Relaxed structures: R-3m PdCoO2(01-12) on I4/mmm Pt2Si(112)

4 cells of PdCoO2(01-12) on 3 of Pt2Si(112), with [2-1-10] along [1-10]; the film is strained by −0.3% and −1.1% in the plane and +0.7% along its normal. The learned potential PET-MAD placed the film on the substrate, for up to three pairs of terminations. DFT then relaxed up to 6 Å on each side of the interface, with the rest of the substrate held and the rest of the film rigid, and the same atoms of each slab alone.

The interface (20 Co, 40 O, 20 Pd, 36 Pt and 18 Si atoms), relaxed in r2SCAN+rVV10:
134
Lattice="0 5.569 0 -12.2293 0 0 0 0 35.84" pbc="T T F"
Si -9.815 2.789 6.669
Si -5.739 2.789 6.669
Si -1.663 2.789 6.669
Pt -11.853 1.43 6.783
Pt -7.777 1.43 6.783
Pt -3.7 1.43 6.783
Pt -11.852 4.143 6.786
Pt -7.776 4.143 6.786
Pt -3.699 4.143 6.786
Si -11.867 0.004 8.674
Si -7.79 0.004 8.674
Si -3.714 0.004 8.674
Pt -9.825 1.387 8.74
Pt -5.749 1.387 8.74
Pt -1.672 1.387 8.74
Pt -9.825 4.186 8.743
Pt -5.749 4.186 8.743
Pt -1.672 4.186 8.743
Pt -11.895 1.393 10.734
Pt -7.819 1.393 10.734
Pt -3.742 1.393 10.734
Si -9.859 2.785 10.727
Si -5.783 2.785 10.727
Si -1.706 2.785 10.727
Pt -11.896 4.177 10.734
Pt -7.819 4.177 10.734
Pt -3.743 4.177 10.734
Si -7.834 0.015 12.747
Si -3.728 0.012 12.701
Pt -5.797 1.406 12.72
Pt -1.676 1.379 12.734
Pt -5.792 4.211 12.7
Pt -1.676 4.171 12.739
Pt -9.855 1.389 12.765
Pt -9.859 4.164 12.771
Si -11.873 5.549 12.776
Pt -3.743 1.428 14.647
Pt -3.733 4.188 14.631
Si -5.781 2.855 14.71
Pt -7.821 4.2 14.736
Pt -11.867 1.343 14.784
Pt -7.8 1.428 14.76
Si -9.853 2.757 14.849
Si -1.665 2.75 14.757
Pt -11.878 4.134 14.808
Pt -5.662 4.36 16.604
Si -3.675 0.099 16.684
Pt -1.696 1.329 16.701
Pt -5.614 1.589 16.703
Pt -1.847 4.125 16.686
Si -7.855 0.019 16.758
Pt -9.847 1.278 16.814
Pt -9.774 4.065 16.843
Si -11.893 5.429 16.883
O -12.075 2.406 18.626
O -12.083 5.197 18.589
O -6.051 2.194 18.684
O -6.02 4.966 18.738
Co -10.958 3.768 19.13
Co -4.888 0.828 19.159
Co -10.963 1.043 19.155
Pd -7.979 2.283 19.202
Pd -1.73 2.352 19.207
Co -4.905 3.598 19.183
Pd -7.957 5.071 19.187
Pd -1.793 5.125 19.2
O -3.712 2.229 19.675
O -3.727 5.008 19.701
O -9.861 5.173 19.728
O -9.862 2.392 19.75
O -5.359 0.865 21
O -11.491 0.951 21.017
O -5.357 3.639 21
O -11.491 3.741 21.009
Co -4.214 2.26 21.525
Pd -7.282 3.675 21.547
Co -4.22 5.047 21.533
Co -10.35 5.125 21.543
Pd -7.279 0.894 21.55
Pd -1.165 0.92 21.557
Co -10.354 2.343 21.555
Pd -1.164 3.71 21.555
O -9.2 0.937 22.089
O -3.082 0.879 22.084
O -9.199 3.722 22.09
O -3.081 3.666 22.084
O -10.84 2.306 23.377
O -4.723 2.295 23.359
O -10.84 5.09 23.372
O -4.724 5.08 23.363
Co -9.696 0.909 23.91
Co -3.581 0.909 23.91
Pd -6.638 2.299 23.909
Pd -0.523 2.299 23.909
Co -9.696 3.694 23.91
Co -3.581 3.694 23.91
Pd -6.638 5.083 23.909
Pd -0.523 5.083 23.909
O -8.555 2.301 24.453
O -2.44 2.301 24.453
O -8.555 5.085 24.453
O -2.44 5.085 24.453
O -10.19 0.908 25.733
O -4.075 0.908 25.733
O -10.19 3.693 25.733
O -4.075 3.693 25.733
Pd -12.104 0.908 26.256
Pd -5.989 0.908 26.256
Co -9.052 2.3 26.286
Co -2.937 2.3 26.286
Pd -12.104 3.693 26.256
Pd -5.989 3.693 26.256
Co -9.052 5.084 26.286
Co -2.937 5.084 26.286
O -7.91 0.908 26.805
O -1.795 0.908 26.805
O -7.91 3.692 26.805
O -1.795 3.692 26.805
O -9.512 2.299 28.143
O -3.398 2.299 28.143
O -9.512 5.083 28.143
O -3.398 5.083 28.143
Co -8.289 0.906 28.608
Co -2.174 0.906 28.608
Pd -11.485 2.3 28.582
Pd -5.37 2.3 28.582
Co -8.289 3.691 28.608
Co -2.174 3.691 28.608
Pd -11.485 5.084 28.582
Pd -5.37 5.084 28.582
O -7.248 2.298 29.168
O -1.133 2.298 29.168
O -7.248 5.082 29.168
O -1.133 5.082 29.168

The strained slab of R-3m PdCoO2(01-12) alone (20 Co, 40 O and 20 Pd atoms), relaxed in r2SCAN+rVV10:
80
Lattice="0 5.569 0 -12.2293 0 0 0 0 24" pbc="T T F"
O -12.147 2.313 6.758
O -6.032 2.312 6.758
O -12.147 5.097 6.758
O -6.032 5.097 6.758
Co -11.096 0.92 7.307
Co -4.981 0.92 7.306
Pd -7.913 2.312 7.329
Pd -1.799 2.312 7.329
Co -11.096 3.705 7.307
Co -4.981 3.705 7.306
Pd -7.913 5.097 7.329
Pd -1.799 5.097 7.329
O -9.878 2.313 7.788
O -3.763 2.313 7.788
O -9.878 5.097 7.788
O -3.764 5.097 7.788
O -11.487 0.92 9.111
O -5.373 0.92 9.111
O -11.487 3.705 9.111
O -5.373 3.705 9.111
Pd -7.286 0.92 9.644
Pd -1.172 0.92 9.644
Co -10.34 2.313 9.625
Co -4.226 2.313 9.625
Pd -7.286 3.705 9.644
Pd -1.172 3.705 9.644
Co -10.34 5.097 9.625
Co -4.226 5.097 9.625
O -9.197 0.921 10.173
O -3.082 0.921 10.173
O -9.197 3.705 10.173
O -3.082 3.705 10.173
O -10.832 2.313 11.461
O -4.718 2.313 11.461
O -10.832 5.098 11.461
O -4.718 5.098 11.461
Co -9.691 0.921 12.001
Co -3.577 0.921 12.001
Pd -6.633 2.311 12
Pd -0.519 2.311 12
Co -9.691 3.706 12.001
Co -3.577 3.706 12.001
Pd -6.633 5.096 12
Pd -0.519 5.096 12
O -8.55 2.313 12.545
O -2.436 2.313 12.545
O -8.55 5.098 12.545
O -2.436 5.098 12.545
O -10.185 0.921 13.824
O -4.071 0.921 13.824
O -10.185 3.705 13.824
O -4.071 3.705 13.824
Pd -12.099 0.921 14.348
Pd -5.985 0.921 14.348
Pd -12.099 3.705 14.348
Pd -5.985 3.705 14.348
Co -9.047 2.312 14.378
Co -2.933 2.312 14.378
Co -9.047 5.097 14.378
Co -2.933 5.097 14.378
O -7.905 0.92 14.897
O -1.791 0.92 14.897
O -7.905 3.705 14.897
O -1.791 3.705 14.897
O -9.508 2.311 16.235
O -3.393 2.311 16.235
O -9.508 5.096 16.235
O -3.393 5.096 16.235
Co -8.284 0.919 16.699
Co -2.17 0.919 16.699
Pd -11.48 2.312 16.673
Pd -5.366 2.312 16.673
Co -8.284 3.703 16.699
Co -2.17 3.703 16.699
Pd -11.48 5.097 16.673
Pd -5.366 5.097 16.673
O -7.244 2.311 17.26
O -1.129 2.311 17.26
O -7.244 5.095 17.26
O -1.129 5.095 17.26
